Relaxed structures from a DFT study of the etch step (*Ge)2(*GeH)GeF + HCl(g) → (*Ge)2GeClF + *GeH2 (HCl breaking the Ge-Ge dimer bond) on Ge(100)-(2×1), with one H on each dimer atom

They can include metastable forms, forms that only their symmetry keeps from distorting, and reference structures, such as a clean host or a free molecule. Many lattices were held, and may come from another functional. Learned potentials proposed many of the starting structures, and made any amorphous part.

A slab (1 Cl, 1 F, 56 Ge and 24 H atoms), relaxed in r2SCAN+rVV10 with the first 32 atoms held:
82
Lattice="11.3135 0 0 0 11.3135 0 0 0 25" pbc="T T F"
H 3.677 0.849 6.007
H 9.331 0.846 6
H 4.808 1.98 6.007
H 10.467 1.982 6
H 0.846 3.674 6
H 6.505 3.677 6.007
H 1.982 4.811 6
H 7.637 4.808 6.007
H 3.674 6.503 6
H 9.334 6.505 6.007
H 4.811 7.639 6
H 10.465 7.637 6.007
H 0.849 9.334 6.007
H 6.503 9.331 6
H 1.98 10.465 6.007
H 7.639 10.467 6
Ge 2.828 0 6.937
Ge 8.485 0 6.937
Ge 0 2.828 6.937
Ge 5.657 2.828 6.937
Ge 2.828 5.657 6.937
Ge 8.485 5.657 6.937
Ge 0 8.485 6.937
Ge 5.657 8.485 6.937
Ge 1.414 1.414 8.352
Ge 7.071 1.414 8.352
Ge 4.243 4.243 8.352
Ge 9.899 4.243 8.352
Ge 1.414 7.071 8.352
Ge 7.071 7.071 8.352
Ge 4.243 9.899 8.352
Ge 9.899 9.899 8.352
Ge 11.294 0.02 9.762
Ge 2.824 2.848 9.762
Ge 8.517 2.797 9.765
Ge 0.005 5.642 9.761
Ge 5.627 5.686 9.763
Ge 2.852 8.462 9.766
Ge 8.465 8.49 9.763
Ge 5.672 11.308 9.76
Ge 4.264 1.435 11.13
Ge 7.07 4.244 11.08
Ge 9.878 7.05 11.132
Ge 1.415 9.899 11.096
Ge 1.416 4.249 11.216
Ge 7.066 9.897 11.218
Ge 9.907 1.406 11.27
Ge 4.242 7.073 11.275
Ge 2.834 0.004 12.463
Ge 5.707 2.857 12.51
Ge 8.454 5.608 12.512
Ge 11.309 8.481 12.465
Ge 0.038 2.847 12.688
Ge 2.785 5.661 12.703
Ge 5.655 8.526 12.706
Ge 8.468 11.276 12.691
Ge 1.492 1.338 14.008
Ge 7.021 1.452 14.02
Ge 4.236 4.126 14.001
Ge 9.865 4.294 14.017
Ge 7.183 7.072 14.009
Ge 1.33 7.166 14.033
Ge 9.975 9.821 14.012
Ge 4.151 9.985 14.031
Ge 5.138 0.522 15.291
Ge 3.347 2.266 15.311
Ge 5.542 5.761 15.261
Ge 10.794 6.176 15.291
Ge 9.046 7.964 15.314
Ge 2.284 9.033 15.296
Ge 0.519 10.796 15.266
Ge 8.595 2.724 15.373
F 4.309 7 15.592
H 9.615 1.702 15.907
H 7.931 3.392 16.575
H 5.517 0.146 16.741
H 2.969 2.679 16.749
H 11.17 5.793 16.74
H 0.124 11.194 16.706
H 8.638 8.341 16.754
H 2.616 8.701 16.762
Cl 6.054 5.238 17.306

A slab (1 Cl, 1 F, 56 Ge and 24 H atoms), relaxed in r2SCAN+rVV10 with the first 32 atoms held:
82
Lattice="11.3135 0 0 0 11.3135 0 0 0 25" pbc="T T F"
H 3.677 0.849 6.007
H 9.331 0.846 6
H 4.808 1.98 6.007
H 10.467 1.982 6
H 0.846 3.674 6
H 6.505 3.677 6.007
H 1.982 4.811 6
H 7.637 4.808 6.007
H 3.674 6.503 6
H 9.334 6.505 6.007
H 4.811 7.639 6
H 10.465 7.637 6.007
H 0.849 9.334 6.007
H 6.503 9.331 6
H 1.98 10.465 6.007
H 7.639 10.467 6
Ge 2.828 0 6.937
Ge 8.485 0 6.937
Ge 0 2.828 6.937
Ge 5.657 2.828 6.937
Ge 2.828 5.657 6.937
Ge 8.485 5.657 6.937
Ge 0 8.485 6.937
Ge 5.657 8.485 6.937
Ge 1.414 1.414 8.352
Ge 7.071 1.414 8.352
Ge 4.243 4.243 8.352
Ge 9.899 4.243 8.352
Ge 1.414 7.071 8.352
Ge 7.071 7.071 8.352
Ge 4.243 9.899 8.352
Ge 9.899 9.899 8.352
Ge 11.292 0.023 9.763
Ge 8.51 2.805 9.765
Ge 2.8 2.857 9.761
Ge 0.016 5.637 9.761
Ge 5.636 5.678 9.764
Ge 2.852 8.463 9.762
Ge 8.458 8.51 9.761
Ge 5.677 11.294 9.761
Ge 4.237 1.418 11.088
Ge 7.074 4.245 11.097
Ge 9.894 7.074 11.094
Ge 1.414 9.899 11.092
Ge 9.9 1.414 11.267
Ge 1.404 4.245 11.259
Ge 4.243 7.07 11.263
Ge 7.067 9.903 11.259
Ge 2.825 0.005 12.459
Ge 5.655 2.829 12.459
Ge 8.486 5.658 12.473
Ge 11.307 8.49 12.459
Ge 11.312 2.833 12.734
Ge 2.809 5.668 12.718
Ge 5.65 8.497 12.724
Ge 8.481 11.31 12.724
Ge 1.494 1.334 14.022
Ge 6.987 1.49 14.018
Ge 4.278 4.147 14.008
Ge 9.826 4.331 14.041
Ge 7.167 7.032 14.027
Ge 1.32 7.158 14.024
Ge 9.974 9.819 14.02
Ge 4.153 9.985 14.023
Ge 6.203 5.097 15.18
Ge 5.129 0.527 15.289
Ge 3.354 2.286 15.299
Ge 7.977 3.327 15.287
Ge 10.786 6.194 15.314
Ge 9.027 7.97 15.316
Ge 2.289 9.02 15.284
Ge 0.521 10.788 15.28
H 5.515 0.146 16.736
H 2.973 2.684 16.741
H 8.299 2.965 16.743
H 8.63 8.387 16.745
H 2.674 8.639 16.731
H 0.14 11.171 16.728
H 11.199 5.816 16.751
F 5.747 5.528 16.87
H 7.136 5.648 17.924
Cl 8.324 5.68 18.454

A slab (1 Cl, 1 F, 56 Ge and 24 H atoms), relaxed in r2SCAN+rVV10 with the first 32 atoms held:
82
Lattice="11.3135 0 0 0 11.3135 0 0 0 25" pbc="T T F"
H 3.677 0.849 6.007
H 9.331 0.846 6
H 4.808 1.98 6.007
H 10.467 1.982 6
H 0.846 3.674 6
H 6.505 3.677 6.007
H 1.982 4.811 6
H 7.637 4.808 6.007
H 3.674 6.503 6
H 9.334 6.505 6.007
H 4.811 7.639 6
H 10.465 7.637 6.007
H 0.849 9.334 6.007
H 6.503 9.331 6
H 1.98 10.465 6.007
H 7.639 10.467 6
Ge 2.828 0 6.937
Ge 8.485 0 6.937
Ge 0 2.828 6.937
Ge 5.657 2.828 6.937
Ge 2.828 5.657 6.937
Ge 8.485 5.657 6.937
Ge 0 8.485 6.937
Ge 5.657 8.485 6.937
Ge 1.414 1.414 8.352
Ge 7.071 1.414 8.352
Ge 4.243 4.243 8.352
Ge 9.899 4.243 8.352
Ge 1.414 7.071 8.352
Ge 7.071 7.071 8.352
Ge 4.243 9.899 8.352
Ge 9.899 9.899 8.352
Ge 11.294 0.022 9.765
Ge 8.511 2.803 9.765
Ge 2.802 2.854 9.762
Ge 0.016 5.637 9.761
Ge 5.636 5.679 9.763
Ge 2.852 8.463 9.764
Ge 8.456 8.511 9.761
Ge 5.673 11.297 9.761
Ge 4.238 1.418 11.096
Ge 7.072 4.241 11.093
Ge 9.89 7.071 11.091
Ge 1.418 9.902 11.098
Ge 9.902 1.412 11.268
Ge 1.406 4.244 11.259
Ge 4.245 7.071 11.264
Ge 7.065 9.907 11.258
Ge 2.828 0.005 12.473
Ge 5.655 2.833 12.463
Ge 8.481 5.654 12.468
Ge 11.306 8.486 12.453
Ge 8.478 0 12.725
Ge 0.002 2.83 12.733
Ge 2.819 5.659 12.719
Ge 5.653 8.497 12.726
Ge 1.494 1.336 14.037
Ge 6.983 1.491 14.023
Ge 4.286 4.147 14.02
Ge 9.817 4.321 14.03
Ge 7.159 7.019 14.022
Ge 1.319 7.146 14.012
Ge 9.974 9.817 14.013
Ge 4.164 9.989 14.036
Ge 6.197 5.107 15.216
Ge 5.13 0.535 15.307
Ge 3.353 2.293 15.316
Ge 7.968 3.335 15.29
Ge 10.779 6.185 15.293
Ge 9.022 7.962 15.295
Ge 2.28 9.016 15.266
Ge 0.51 10.788 15.286
H 5.546 0.15 16.741
H 8.319 2.984 16.745
H 11.173 5.809 16.739
H 8.636 8.35 16.738
H 2.656 8.604 16.718
H 0.117 11.148 16.734
H 2.974 2.711 16.75
F 5.76 5.541 16.872
H 2.797 10.057 17.982
Cl 2.863 11.214 18.54

A slab (1 Cl, 1 F, 56 Ge and 24 H atoms), relaxed in r2SCAN+rVV10 with the first 32 atoms held:
82
Lattice="11.3135 0 0 0 11.3135 0 0 0 25" pbc="T T F"
H 3.677 0.849 6.007
H 9.331 0.846 6
H 4.808 1.98 6.007
H 10.467 1.982 6
H 0.846 3.674 6
H 6.505 3.677 6.007
H 1.982 4.811 6
H 7.637 4.808 6.007
H 3.674 6.503 6
H 9.334 6.505 6.007
H 4.811 7.639 6
H 10.465 7.637 6.007
H 0.849 9.334 6.007
H 6.503 9.331 6
H 1.98 10.465 6.007
H 7.639 10.467 6
Ge 2.828 0 6.937
Ge 8.485 0 6.937
Ge 0 2.828 6.937
Ge 5.657 2.828 6.937
Ge 2.828 5.657 6.937
Ge 8.485 5.657 6.937
Ge 0 8.485 6.937
Ge 5.657 8.485 6.937
Ge 1.414 1.414 8.352
Ge 7.071 1.414 8.352
Ge 4.243 4.243 8.352
Ge 9.899 4.243 8.352
Ge 1.414 7.071 8.352
Ge 7.071 7.071 8.352
Ge 4.243 9.899 8.352
Ge 9.899 9.899 8.352
Ge 11.291 0.021 9.763
Ge 8.512 2.801 9.764
Ge 2.803 2.855 9.762
Ge 0.018 5.638 9.762
Ge 5.635 5.678 9.762
Ge 2.852 8.461 9.764
Ge 8.461 8.509 9.764
Ge 5.678 11.296 9.761
Ge 4.242 1.419 11.091
Ge 7.071 4.239 11.089
Ge 9.899 7.074 11.098
Ge 1.415 9.9 11.093
Ge 9.903 1.412 11.268
Ge 1.409 4.247 11.26
Ge 4.244 7.07 11.264
Ge 7.072 9.907 11.26
Ge 2.83 0.003 12.457
Ge 5.657 2.83 12.464
Ge 8.481 5.654 12.46
Ge -0.001 8.49 12.468
Ge 0.007 2.827 12.729
Ge 2.819 5.662 12.724
Ge 5.653 8.498 12.718
Ge 8.488 11.311 12.734
Ge 1.498 1.327 14.021
Ge 6.99 1.492 14.026
Ge 4.293 4.151 14.019
Ge 9.816 4.315 14.02
Ge 7.163 7.023 14.012
Ge 1.34 7.166 14.03
Ge 9.986 9.822 14.036
Ge 4.157 9.984 14.02
Ge 6.203 5.114 15.213
Ge 5.129 0.527 15.291
Ge 3.355 2.287 15.295
Ge 7.97 3.339 15.291
Ge 10.776 6.191 15.267
Ge 9.013 7.967 15.303
Ge 2.309 9.022 15.305
Ge 0.537 10.787 15.301
H 5.51 0.143 16.738
H 2.97 2.676 16.739
H 8.325 2.992 16.747
H 11.156 5.784 16.721
H 8.614 8.328 16.748
H 2.72 8.635 16.739
H 0.156 11.196 16.74
F 5.767 5.55 16.869
H 11.288 7.252 17.984
Cl 0.058 8.393 18.572

A slab (1 Cl, 1 F, 56 Ge and 24 H atoms), relaxed in r2SCAN+rVV10 with the first 32 atoms held:
82
Lattice="11.3135 0 0 0 11.3135 0 0 0 25" pbc="T T F"
H 3.677 0.849 6.007
H 9.331 0.846 6
H 4.808 1.98 6.007
H 10.467 1.982 6
H 0.846 3.674 6
H 6.505 3.677 6.007
H 1.982 4.811 6
H 7.637 4.808 6.007
H 3.674 6.503 6
H 9.334 6.505 6.007
H 4.811 7.639 6
H 10.465 7.637 6.007
H 0.849 9.334 6.007
H 6.503 9.331 6
H 1.98 10.465 6.007
H 7.639 10.467 6
Ge 2.828 0 6.937
Ge 8.485 0 6.937
Ge 0 2.828 6.937
Ge 5.657 2.828 6.937
Ge 2.828 5.657 6.937
Ge 8.485 5.657 6.937
Ge 0 8.485 6.937
Ge 5.657 8.485 6.937
Ge 1.414 1.414 8.352
Ge 7.071 1.414 8.352
Ge 4.243 4.243 8.352
Ge 9.899 4.243 8.352
Ge 1.414 7.071 8.352
Ge 7.071 7.071 8.352
Ge 4.243 9.899 8.352
Ge 9.899 9.899 8.352
Ge 11.292 0.021 9.762
Ge 2.829 2.844 9.764
Ge 8.516 2.797 9.765
Ge 0.008 5.64 9.759
Ge 5.629 5.685 9.764
Ge 2.853 8.461 9.766
Ge 8.469 8.485 9.764
Ge 5.672 11.308 9.76
Ge 4.269 1.435 11.136
Ge 7.071 4.242 11.083
Ge 9.882 7.046 11.133
Ge 1.415 9.899 11.092
Ge 1.42 4.245 11.215
Ge 7.067 9.894 11.213
Ge 9.905 1.407 11.272
Ge 4.242 7.071 11.275
Ge 2.833 0.003 12.463
Ge 5.711 2.857 12.518
Ge 8.458 5.603 12.515
Ge -0.001 8.48 12.463
Ge 0.038 2.848 12.689
Ge 2.788 5.657 12.705
Ge 5.657 8.526 12.703
Ge 8.465 11.273 12.688
Ge 1.492 1.337 14.009
Ge 7.023 1.445 14.027
Ge 4.24 4.126 14.008
Ge 9.865 4.29 14.026
Ge 7.188 7.074 14.003
Ge 1.332 7.163 14.032
Ge 9.977 9.821 14.008
Ge 4.152 9.982 14.029
Ge 5.136 0.519 15.294
Ge 3.347 2.266 15.314
Ge 5.556 5.761 15.26
Ge 10.793 6.178 15.293
Ge 9.046 7.966 15.311
Ge 2.288 9.028 15.295
Ge 0.522 10.791 15.263
Ge 8.627 2.686 15.376
F 4.324 6.993 15.618
H 9.666 1.648 15.84
H 8.003 3.309 16.621
H 5.512 0.141 16.745
H 11.168 5.801 16.744
H 8.634 8.345 16.749
H 0.126 11.186 16.705
H 2.97 2.675 16.754
H 2.619 8.699 16.763
Cl 6.114 5.21 17.285

A slab (1 Cl, 1 F, 56 Ge and 24 H atoms), relaxed in r2SCAN+rVV10 with the first 32 atoms held:
82
Lattice="11.3135 0 0 0 11.3135 0 0 0 25" pbc="T T F"
H 3.677 0.848 6.007
H 9.331 0.846 6
H 4.808 1.98 6.007
H 10.467 1.982 6
H 0.846 3.674 6
H 6.505 3.677 6.007
H 1.982 4.811 6
H 7.637 4.808 6.007
H 3.674 6.503 6
H 9.334 6.505 6.007
H 4.811 7.639 6
H 10.465 7.637 6.007
H 0.848 9.334 6.007
H 6.503 9.331 6
H 1.98 10.465 6.007
H 7.639 10.467 6
Ge 2.828 0 6.937
Ge 8.485 0 6.937
Ge 0 2.828 6.937
Ge 5.657 2.828 6.937
Ge 2.828 5.657 6.937
Ge 8.485 5.657 6.937
Ge 0 8.485 6.937
Ge 5.657 8.485 6.937
Ge 1.414 1.414 8.352
Ge 7.071 1.414 8.352
Ge 4.243 4.243 8.352
Ge 9.899 4.243 8.352
Ge 1.414 7.071 8.352
Ge 7.071 7.071 8.352
Ge 4.243 9.899 8.352
Ge 9.899 9.899 8.352
Ge 11.293 0.021 9.765
Ge 2.829 2.843 9.765
Ge 8.515 2.798 9.766
Ge 0.007 5.64 9.761
Ge 5.63 5.684 9.766
Ge 2.851 8.462 9.767
Ge 8.469 8.485 9.766
Ge 5.673 11.307 9.761
Ge 4.269 1.432 11.139
Ge 7.07 4.242 11.086
Ge 9.881 7.044 11.137
Ge 1.415 9.899 11.099
Ge 1.418 4.244 11.216
Ge 7.067 9.893 11.217
Ge 9.905 1.409 11.273
Ge 4.241 7.071 11.275
Ge 2.833 0.003 12.47
Ge 5.71 2.857 12.523
Ge 8.456 5.603 12.521
Ge 11.312 8.478 12.469
Ge 0.037 2.849 12.693
Ge 2.785 5.657 12.704
Ge 5.654 8.526 12.706
Ge 8.465 11.274 12.691
Ge 1.49 1.338 14.016
Ge 7.023 1.446 14.032
Ge 4.236 4.127 14.009
Ge 9.864 4.291 14.034
Ge 7.184 7.074 14.008
Ge 1.331 7.16 14.037
Ge 9.977 9.821 14.013
Ge 4.151 9.983 14.038
Ge 5.136 0.521 15.303
Ge 3.346 2.268 15.321
Ge 5.555 5.756 15.265
Ge 10.792 6.177 15.303
Ge 9.044 7.967 15.317
Ge 2.29 9.022 15.305
Ge 0.524 10.788 15.271
Ge 8.646 2.665 15.378
F 4.331 6.984 15.656
H 9.697 1.615 15.784
H 8.057 3.252 16.658
H 0.127 11.182 16.712
H 5.513 0.143 16.753
H 2.969 2.681 16.759
H 11.168 5.799 16.754
H 8.63 8.348 16.754
H 2.62 8.692 16.772
Cl 6.136 5.169 17.274
